Relaxed surfaces of Ba4K3Mn12Ga4As16 (P-3m1)

Miller indices refer to the conventional cell with roughly a = 8.4 Å, c = 15.7 Å. A slab's termination, or an adsorbate's site, needn't be the most stable one. Unless it was free, the lattice is the bulk crystal's, which may come from another functional.

A (10-10) slab (32 As, 8 Ba, 8 Ga, 6 K and 24 Mn atoms, net moment 0.8 μB), relaxed in r2SCAN:
78
Lattice="8.4087 0 0 0 15.6893 0 0 0 30.5127" pbc="T T F"
K 6.234 0.214 7.78
Ba 6.553 8.1 8.035
As 4.141 2.363 9.017
As 4.28 10.154 9.05
As 8.351 2.214 9.191
As 0.089 10.055 9.195
Mn 0.063 12.449 9.442
Mn 8.36 4.613 9.499
Ga 4.132 4.649 9.573
Ga 4.268 12.454 9.69
As 6.245 5.723 10.245
As 2.047 5.665 10.266
As 2.165 13.448 10.33
As 6.362 13.501 10.306
Mn 2.051 2.979 10.359
Mn 6.243 2.993 10.357
Mn 2.123 10.78 10.407
Mn 6.427 10.804 10.433
K 4.203 0.072 11.52
Ba 4.054 7.894 11.472
Ba 0.061 0.058 11.578
Mn 2.057 4.847 12.728
Mn 6.341 4.879 12.73
As 6.289 2.34 12.833
Mn 2.121 12.633 12.807
Mn 6.303 12.643 12.8
As 2.116 2.311 12.851
As 2.116 10.096 12.874
As 6.267 10.093 12.861
As 4.195 5.63 13.966
As 0.001 5.685 13.994
As 0.005 13.447 14.025
As 4.212 13.427 14.006
Ga 4.202 3.013 14.05
Mn 8.407 3.124 14.082
Ga 4.199 10.896 14.087
Mn 8.397 10.898 14.06
K 6.312 0.051 15.239
Ba 6.296 7.887 15.227
K 2.107 0.037 15.274
Ba 2.092 7.89 15.286
Ga 8.403 4.882 16.426
Mn 4.202 12.653 16.43
As 4.209 2.331 16.487
As 0.008 2.351 16.506
Mn 4.192 4.88 16.453
As 4.205 10.093 16.519
As 8.399 10.148 16.547
Ga 8.406 12.764 16.462
As 6.32 5.682 17.639
Mn 2.099 3.135 17.712
Mn 6.326 3.144 17.706
As 2.062 5.685 17.652
As 2.084 13.438 17.68
As 6.32 13.466 17.662
Mn 2.136 10.898 17.783
Mn 6.262 10.931 17.784
Ba 4.265 0.031 18.934
K 8.407 0.016 18.993
Ba 8.259 7.884 19.041
Mn 2.223 4.973 20.079
Mn 6.327 4.997 20.106
As 2.158 2.276 20.207
As 6.37 2.329 20.183
As 6.252 10.112 20.247
Mn 2.039 12.785 20.155
Mn 6.256 12.799 20.153
As 2.04 10.055 20.268
Ga 0.063 3.324 20.822
Ga 8.336 11.128 20.94
Mn 4.155 11.165 21.014
Mn 4.268 3.328 21.071
As 4.293 5.722 21.318
As 4.146 13.564 21.321
As 0.076 5.623 21.462
As 8.346 13.414 21.495
Ba 2.349 7.678 22.478
K 2.03 15.563 22.733

A (10-10) slab (32 As, 8 Ba, 8 Ga, 6 K and 24 Mn atoms, net moment 1.2 μB), relaxed in r2SCAN with the first 28 atoms held:
78
Lattice="8.4087 0 0 0 15.6893 0 0 0 29.3328" pbc="T T F"
Ga 0 2.984 12.846
As 0 5.597 12.839
Mn 4.204 10.889 12.846
As 0 13.404 12.833
Mn 4.204 3.107 12.897
As 4.204 5.66 12.868
Ga 0 10.876 12.857
As 4.204 13.439 12.862
K 2.102 0.026 14.076
K 6.307 0.026 14.076
Ba 2.102 7.871 14.076
Ba 6.307 7.871 14.076
As 0 2.304 15.291
As 4.204 2.339 15.32
Mn 0 4.853 15.307
Ga 4.204 4.866 15.296
As 0 10.082 15.285
As 4.204 10.145 15.314
Mn 0 12.635 15.256
Ga 4.204 12.758 15.307
Mn 2.115 3.111 16.537
Mn 6.294 3.111 16.537
As 2.113 5.659 16.516
As 6.296 5.659 16.516
As 2.105 13.441 16.522
As 6.304 13.441 16.522
Mn 2.064 10.899 16.562
Mn 6.345 10.899 16.562
As 0 10.3 7.888
As 4.204 2.335 8.175
As 0 2.403 8.177
Mn 4.204 4.771 8.228
Mn 4.204 12.349 8.353
Ga 0 12.564 8.496
Ga 0 4.732 8.593
As 4.204 9.867 8.617
As 2.128 5.707 9.201
As 6.281 5.707 9.201
As 2.126 13.448 9.204
As 6.282 13.448 9.204
Mn 2.14 3.08 9.262
Mn 6.269 3.08 9.262
Mn 2.082 10.819 9.285
Mn 6.327 10.819 9.285
Ba 0 7.934 10.103
Ba 4.204 0.015 10.312
K 0 15.683 10.32
Mn 2.129 4.854 11.609
Mn 6.279 4.854 11.609
Mn 2.098 12.62 11.642
Mn 6.311 12.62 11.642
As 2.098 2.286 11.657
As 6.311 2.286 11.657
As 2.081 10.054 11.675
As 6.328 10.054 11.675
Ba 4.204 7.873 17.66
Ba 0 15.686 17.696
K 4.204 0.005 17.752
As 2.125 2.319 19.015
As 6.284 2.319 19.015
Mn 2.121 4.939 18.973
Mn 6.288 4.939 18.973
As 2.125 10.067 18.998
As 6.284 10.067 18.998
Mn 2.173 12.729 19.017
Mn 6.235 12.729 19.017
Mn 0 11.121 19.666
Mn 0 3.312 19.769
As 0 5.714 20.244
As 0 13.503 20.169
Ga 4.204 3.126 20.256
As 4.204 5.745 20.319
Ga 4.204 10.911 20.269
As 4.204 13.359 20.417
Ba 2.073 7.84 21.23
Ba 6.335 7.84 21.23
K 2.144 15.605 21.403
K 6.264 15.605 21.403

A (01-12) slab (32 As, 8 Ba, 8 Ga, 6 K and 24 Mn atoms, net moment 0.4 μB), relaxed in r2SCAN with the first 21 atoms held:
78
Lattice="8.4087 0 0 0 21.5343 0 0 0 26.5192" pbc="T T F"
As 4.204 21.516 11.252
As 2.099 7.548 12.599
As 6.309 7.548 12.599
As 2.113 18.274 12.646
As 6.296 18.274 12.646
Ga 0 8.878 13.021
Mn 4.204 9.002 12.973
Mn 0 19.689 12.979
Ga 4.204 19.687 12.996
K 0 5.039 13.26
Ba 4.204 5.039 13.26
Ba 4.204 15.806 13.26
Mn 4.204 1.076 13.546
Ga 0 1.2 13.499
Mn 0 11.923 13.54
Ga 4.204 11.925 13.523
As 2.099 2.529 13.92
As 6.309 2.529 13.92
As 2.113 13.338 13.873
As 6.296 13.338 13.873
As 4.204 10.096 15.268
K 4.204 21.292 8.015
Ba 0 21.181 8.147
Mn 4.204 6.997 8.495
As 2.108 8.347 8.488
As 6.301 8.347 8.488
Mn 0 17.562 8.545
As 2.096 18.941 8.496
As 6.312 18.941 8.496
Ga 0 7.221 8.672
Ga 4.204 17.721 8.681
As 0 5.068 9.815
As 4.204 15.678 9.893
As 4.204 5.002 9.96
As 0 15.635 9.974
Mn 2.127 6.422 10.304
Mn 6.282 6.422 10.304
Mn 2.024 17.041 10.422
Mn 6.385 17.041 10.422
K 2.095 2.616 10.634
K 6.314 2.616 10.634
Ba 2.043 13.122 10.579
Ba 6.365 13.122 10.579
Mn 2.117 9.353 10.801
Mn 6.291 9.353 10.801
Mn 2.12 20.094 10.892
Mn 6.289 20.094 10.892
As 0 0.014 11.221
As 0 10.737 11.223
As 4.204 10.821 11.172
As 0 10.034 15.257
As 4.204 20.748 15.334
As 0 20.813 15.337
Mn 2.089 11.475 15.639
Mn 6.319 11.475 15.639
Mn 2.155 0.718 15.692
Mn 6.254 0.718 15.692
Ba 2.089 18.253 15.873
Ba 6.32 18.253 15.873
Mn 2.107 3.735 16.187
Mn 6.302 3.735 16.187
Mn 2.023 14.495 16.155
Mn 6.386 14.495 16.155
K 2.114 7.708 16.312
K 6.295 7.708 16.312
As 4.204 5.085 16.538
As 4.204 15.883 16.569
As 0 5.097 16.714
As 0 15.977 16.668
Ga 4.204 13.646 17.716
Ga 0 3.047 17.854
As 2.095 12.554 17.942
As 6.314 12.554 17.942
Mn 4.204 3.134 17.968
Mn 0 13.911 18.02
As 2.105 1.791 18.068
As 6.304 1.791 18.068
Ba 0 21.187 18.555

A (0001) slab (32 As, 8 Ba, 8 Ga, 6 K and 24 Mn atoms, net moment 0.1 μB), relaxed in r2SCAN:
78
Lattice="8.4087 0 0 0 14.7127 0 0 0 31.4893" pbc="T T F"
Ba 2.279 3.371 8.312
Ba 8.389 7.337 8.287
Ba 6.241 11.239 8.278
As 2.14 6.048 10.028
As 4.173 9.844 10.028
As 0.005 2.412 10.101
As 6.3 6.054 10.069
As 8.393 9.797 10.127
As 2.115 13.483 10.073
As 6.286 13.517 10.165
As 4.241 2.364 10.329
Mn 6.369 1.187 10.949
Ga 8.373 4.812 10.87
Mn 6.216 8.525 10.899
Mn 2.164 8.553 10.851
Mn 0.049 12.282 10.913
Ga 4.129 12.292 10.883
Mn 2.082 1.11 10.998
Mn 4.256 4.837 10.954
Mn 2.089 6.104 12.633
Mn 6.313 6.123 12.645
Mn 4.195 9.847 12.601
Mn 2.104 13.463 12.642
Mn 0.016 2.446 12.687
Mn 6.294 13.46 12.702
Ga 8.379 9.779 12.762
Ga 4.188 2.408 12.851
As 0.005 4.893 13.386
As 2.087 8.563 13.386
As 6.284 8.572 13.432
As 4.195 12.241 13.426
As 2.094 1.174 13.539
As 6.314 1.194 13.509
As 4.199 4.886 13.485
As 0.001 12.201 13.468
K 6.307 3.643 15.735
K -0.001 7.336 15.712
Ba 4.192 7.352 15.724
K 2.098 10.99 15.734
K 2.103 3.638 15.754
K 6.302 11.003 15.755
Ba 8.397 14.642 15.765
K 4.204 14.658 15.777
As 8.403 2.395 18.004
As 2.109 6.087 17.981
As 6.298 6.107 17.95
As 4.206 9.793 18.021
As 4.21 2.388 18.104
As 8.4 9.753 18.063
As 2.08 13.422 18.057
As 6.292 13.431 18.103
Ga 8.393 4.873 18.638
Ga 4.175 12.215 18.727
Mn 2.109 1.158 18.844
Mn 4.22 4.835 18.802
Mn 2.089 8.534 18.788
Mn 6.309 8.531 18.847
Mn 6.294 1.177 18.856
Mn 8.4 12.146 18.888
Mn 0.052 2.444 20.535
Mn 2.164 6.094 20.54
Mn 6.286 6.171 20.491
Ga 4.169 2.469 20.619
Mn 4.254 9.711 20.576
Ga 8.334 9.702 20.606
Mn 6.369 13.44 20.638
Mn 2.012 13.468 20.59
As 0.037 4.917 21.161
As 2.082 8.477 21.324
As 2.096 1.227 21.42
As 4.21 4.869 21.389
As 6.32 8.511 21.416
As 4.189 12.196 21.362
As 6.344 1.233 21.461
As 8.378 12.15 21.462
Ba 6.483 3.91 23.177
Ba 2.037 10.755 23.211
Ba 4.185 14.656 23.202

A (10-12) slab (32 As, 8 Ba, 8 Ga, 6 K and 24 Mn atoms, net moment 2.2 μB), relaxed in r2SCAN with the first 27 atoms held:
78
Lattice="8.4087 0 0 0 21.4828 0 0 0 27.1287" pbc="T T F"
Ga 4.204 0.485 12.007
Ga 0 11.253 12.048
Mn 4.204 11.271 12.049
Mn 0 0.54 12.128
Mn 2.09 13.383 12.346
Mn 6.319 13.383 12.346
Mn 2.064 2.7 12.366
Mn 6.345 2.7 12.366
As 0 9.012 13.272
As 4.204 9.039 13.337
As 4.204 19.798 13.322
As 0 19.804 13.368
Ba 4.204 5.716 13.564
K 0 16.458 13.564
Ba 4.204 16.458 13.564
As 4.204 2.394 13.791
As 0 13.112 13.761
As 4.204 13.117 13.806
As 0 2.42 13.856
Mn 2.064 8.732 14.763
Mn 6.345 8.732 14.763
Mn 2.09 19.532 14.783
Mn 6.319 19.532 14.783
Mn 0 10.892 15
Ga 0 0.179 15.081
Mn 4.204 0.162 15.08
Ga 4.204 10.948 15.121
As 4.204 3.88 7.942
K 4.204 0.749 8.011
As 0 3.562 8.035
As 0 14.179 7.968
As 4.204 13.444 8.239
Ba 0 0.623 8.342
Mn 2.188 3.301 9.346
Mn 6.221 3.301 9.346
Mn 2.043 13.583 9.311
Mn 6.366 13.583 9.311
Ga 4.204 5.259 9.911
Mn 4.204 15.268 9.894
Ga 0 15.462 9.921
Mn 0 4.753 10.121
As 2.148 0.849 10.605
As 6.26 0.849 10.605
As 2.074 11.478 10.634
As 6.335 11.478 10.634
Ba 2.102 8.333 10.966
Ba 6.307 8.333 10.966
K 2.071 19.005 10.976
K 6.338 19.005 10.976
As 2.103 15.703 11.146
As 6.306 15.703 11.146
As 2.074 5.021 11.336
As 6.335 5.021 11.336
As 2.097 6.435 15.948
As 6.312 6.435 15.948
As 2.114 17.207 15.989
As 6.295 17.207 15.989
Ba 2.049 3.19 16.154
Ba 6.359 3.19 16.154
K 2.06 13.801 16.331
K 6.349 13.801 16.331
As 2.11 10.638 16.418
As 6.299 10.638 16.418
As 2.078 21.433 16.528
As 6.33 21.433 16.528
Ga 0 17.509 17.133
Ga 4.204 6.657 17.214
Mn 0 6.779 17.224
Mn 4.204 17.576 17.307
Mn 2.156 8.545 17.743
Mn 6.253 8.545 17.743
Mn 2.101 19.199 17.789
Mn 6.308 19.199 17.789
As 0 8.649 18.826
Ba 0 0.264 18.988
As 4.204 19.353 18.977
As 4.204 8.042 19.104
As 0 18.654 19.179
